Relaxed point defects in Ti2Si2O7 (C2/m)

Each is one defect in a periodic cell, named by the atoms that it adds and removes. Nearby atoms may have rearranged, and its site needn't be the most stable one. Unless it was free, the lattice is the bulk crystal's, which may come from another functional.

One O vacancy (O55Si16Ti16), relaxed in r2SCAN+U:
87
Lattice="4.4614 0 9.0262 6.4008 8.4347 0.0204 -17.263 0 -9.067" pbc="T T T"
Si -12.999 4.179 -7.214
Si -12.916 0.001 -6.425
Si -9.695 4.179 -6.376
O -15.65 0.001 -5.812
O -12.234 4.167 -5.78
O -13.222 1.328 -5.526
O -9.955 2.846 -5.477
O -9.962 5.526 -5.482
O -6.821 7.107 -5.506
Ti -8.658 6.861 -4.563
Ti -8.605 1.603 -4.505
Ti -11.844 2.601 -4.521
Ti -5.444 5.833 -4.505
O -10.483 1.339 -3.601
O -7.361 2.884 -3.622
O -7.289 5.571 -3.609
O -4.081 7.096 -3.579
O -8.173 0.001 -3.301
O -5.036 4.221 -3.267
Si -10.787 0 -2.712
Si -7.571 4.235 -2.711
O -12.347 0 -2.363
O -2.716 4.154 -2.262
O -9.116 4.28 -2.282
O -5.885 0 -2.201
Si -7.446 0 -1.852
Si -4.26 4.202 -1.832
O -10.059 0.001 -1.263
O -6.798 4.217 -1.275
O -0.395 4.221 -1.256
O -3.579 -0.001 -1.23
O -7.749 1.339 -0.963
O -1.348 1.351 -0.974
O -7.748 7.084 -0.993
O -10.871 2.884 -0.942
O -4.545 2.864 -0.938
O -4.469 5.551 -0.919
O 1.858 5.571 -0.915
O -1.35 7.096 -0.944
Ti -9.627 1.603 -0.059
Ti -3.174 1.575 0.017
Ti -6.388 2.601 -0.043
Ti -0.046 2.638 0.041
Ti -6.447 5.798 0.023
Ti 0.013 5.833 -0.019
Ti -3.223 6.832 -0.043
Ti 3.227 6.861 0.04
O -8.278 2.846 0.913
O -1.869 2.908 0.936
O -1.871 5.589 0.934
O -5.327 7.118 0.946
O -5.011 1.328 0.962
O 1.077 1.316 0.963
O 4.531 5.526 0.959
O 1.39 7.107 0.983
O -9.236 -0.001 1.171
O -2.582 0.001 1.247
O -5.999 4.167 1.216
O 0.405 4.264 1.237
Si -2.136 4.255 1.831
Si -5.316 0.001 1.861
Si 0.696 0.001 1.893
O -6.886 0.001 2.231
O -3.685 4.219 2.238
O 2.716 4.219 2.265
Si -1.666 0.001 2.61
Si 1.166 4.255 2.672
O -4.535 -0.001 3.291
O -1.374 4.264 3.266
O -2.047 1.316 3.54
O 0.899 2.908 3.567
O 0.901 5.589 3.569
O 4.357 7.118 3.557
Ti 2.204 1.575 4.486
Ti -0.924 2.638 4.462
Ti 5.477 5.798 4.48
Ti 2.254 6.832 4.545
O 3.575 2.864 5.44
O 3.5 5.551 5.422
O 0.378 1.351 5.477
O 6.778 7.084 5.496
O 2.609 -0.001 5.733
O 5.828 4.217 5.778
Si 3.29 4.202 6.335
Si 0.117 0 6.359
Si 3.375 0 7.17
Si 6.602 4.235 7.214
